Relaxed structures: TiN(001) on HfO2(111) (baddeleyite structure)

The metal film is strained to fit the substrate, and the learned potential PET-MAD placed it. DFT then relaxed the substrate's upper half and the film's two nearest planes, with the rest of the film rigid.

The substrate's slab alone (24 Hf and 48 O atoms), relaxed in r2SCAN+rVV10:
72
Lattice="4.1654 6.7019 0 -10.3679 6.7019 0 0 0 27.5294" pbc="T T F"
O -3.96 3.54 5.5
O -7.062 10.242 5.5
O -1.061 2.864 5.762
O -6.254 5.406 5.832
O 1.013 5.406 5.832
O -4.162 9.566 5.762
O -2.455 6.222 6.024
O -5.556 12.924 6.024
Hf -4.305 5.239 6.432
Hf 2.962 5.24 6.432
Hf -0.739 4.831 6.505
Hf -3.841 11.533 6.505
Hf -2.942 2.302 6.684
Hf -6.043 9.004 6.684
Hf 0.366 1.568 6.77
Hf -2.735 8.27 6.77
O -4.638 7.376 7.08
O 2.629 7.376 7.08
O -7.951 8.268 7.152
O -0.684 8.268 7.152
O -2.656 4.088 7.614
O -5.757 10.79 7.614
O 0.294 3.426 7.744
O -2.807 10.128 7.744
O -7.76 5.786 8.302
O -0.493 5.786 8.302
O -4.828 5.121 8.471
O 2.439 5.121 8.471
O 0.431 0.906 8.705
O -2.671 7.608 8.705
O -6.028 8.54 8.887
O 1.239 8.54 8.887
Hf -4.538 7.081 9.336
Hf 2.729 7.081 9.336
Hf -7.93 7.572 9.251
Hf -0.664 7.572 9.251
Hf -6.686 4.411 9.484
Hf 0.58 4.411 9.484
Hf -3.291 3.911 9.625
Hf -6.392 10.613 9.625
O -8.248 9.639 9.939
O -0.981 9.639 9.939
O -1.277 3.876 10.133
O -4.378 10.578 10.133
O -6.395 6.367 10.354
O 0.872 6.367 10.354
O -3.463 5.709 10.532
O -6.565 12.411 10.532
O -1.146 1.36 11.089
O -4.248 8.062 11.089
O -8.567 7.399 11.213
O -1.3 7.399 11.213
O -3.259 3.23 11.7
O 0.701 4.105 11.739
O -6.36 9.932 11.7
O -2.4 10.807 11.739
Hf -1.201 3.216 12.067
Hf -8.269 9.178 12.145
Hf -1.002 9.178 12.145
Hf -4.302 9.918 12.067
Hf -3.21 6.659 12.323
Hf 4.056 6.659 12.323
Hf -6.906 6.244 12.393
Hf 0.361 6.244 12.393
O -1.483 5.262 12.806
O -4.584 11.964 12.806
O -4.96 6.079 13.001
O 2.307 6.079 13.001
O 0.22 1.923 13.073
O -2.882 8.625 13.073
O -7.25 7.942 13.326
O 0.017 7.942 13.326

The strained film alone (48 N and 48 Ti atoms), relaxed in r2SCAN+rVV10:
96
Lattice="4.1654 6.7019 0 -10.3679 6.7019 0 0 0 27.5294" pbc="T T F"
N -0.865 2.716 15.215
N 1.905 3.275 15.215
N -4.321 4.95 15.215
N -1.551 5.509 15.216
N 1.218 6.067 15.215
N 3.987 6.626 15.216
N -7.777 7.184 15.215
N -5.007 7.743 15.215
N -2.238 8.301 15.216
N 0.531 8.86 15.216
N -5.694 10.535 15.216
N -2.925 11.094 15.215
Ti 0.863 1.599 15.402
Ti -2.593 3.833 15.402
Ti 0.177 4.392 15.402
Ti 2.946 4.95 15.402
Ti -6.049 6.067 15.402
Ti -3.279 6.626 15.402
Ti -0.51 7.184 15.402
Ti 2.259 7.743 15.402
Ti -6.735 8.86 15.402
Ti -3.966 9.418 15.402
Ti -1.197 9.977 15.402
Ti -4.653 12.211 15.402
Ti -0.865 2.716 17.435
Ti 1.905 3.275 17.435
Ti -4.321 4.95 17.435
Ti -1.551 5.509 17.435
Ti 1.218 6.067 17.435
Ti 3.987 6.626 17.435
Ti -7.777 7.184 17.435
Ti -5.007 7.743 17.435
Ti -2.238 8.301 17.435
Ti 0.531 8.86 17.435
Ti -5.694 10.535 17.435
Ti -2.925 11.094 17.435
N 0.863 1.599 17.471
N -2.593 3.833 17.471
N 0.177 4.392 17.471
N 2.946 4.95 17.471
N -6.049 6.067 17.471
N -3.279 6.626 17.471
N -0.51 7.184 17.471
N 2.259 7.743 17.471
N -6.735 8.86 17.471
N -3.966 9.418 17.471
N -1.196 9.977 17.471
N -4.652 12.211 17.471
Ti 0.863 1.599 19.652
N -0.865 2.716 19.652
N 1.905 3.275 19.652
Ti -2.593 3.833 19.652
Ti 0.177 4.392 19.652
N -4.321 4.95 19.652
Ti 2.946 4.95 19.652
N -1.551 5.509 19.652
Ti -6.049 6.067 19.652
N 1.218 6.067 19.652
Ti -3.279 6.626 19.652
N 3.987 6.626 19.652
N -7.776 7.184 19.652
Ti -0.51 7.184 19.652
N -5.007 7.743 19.652
Ti 2.259 7.743 19.652
N -2.238 8.301 19.652
Ti -6.735 8.86 19.652
N 0.531 8.86 19.652
Ti -3.966 9.418 19.652
Ti -1.196 9.977 19.652
N -5.694 10.535 19.652
N -2.924 11.094 19.652
Ti -4.652 12.211 19.652
N 0.863 1.599 21.764
Ti -0.865 2.716 21.764
Ti 1.905 3.275 21.764
N -2.593 3.833 21.764
N 0.177 4.392 21.764
Ti -4.321 4.95 21.764
N 2.946 4.95 21.764
Ti -1.551 5.509 21.764
N -6.049 6.067 21.764
Ti 1.218 6.067 21.764
N -3.279 6.626 21.764
Ti 3.987 6.626 21.764
Ti -7.777 7.184 21.764
N -0.51 7.184 21.764
Ti -5.007 7.743 21.764
N 2.259 7.743 21.764
Ti -2.238 8.301 21.764
N -6.735 8.86 21.764
Ti 0.531 8.86 21.764
N -3.966 9.418 21.764
N -1.196 9.977 21.764
Ti -5.694 10.535 21.764
Ti -2.924 11.094 21.764
N -4.652 12.211 21.764
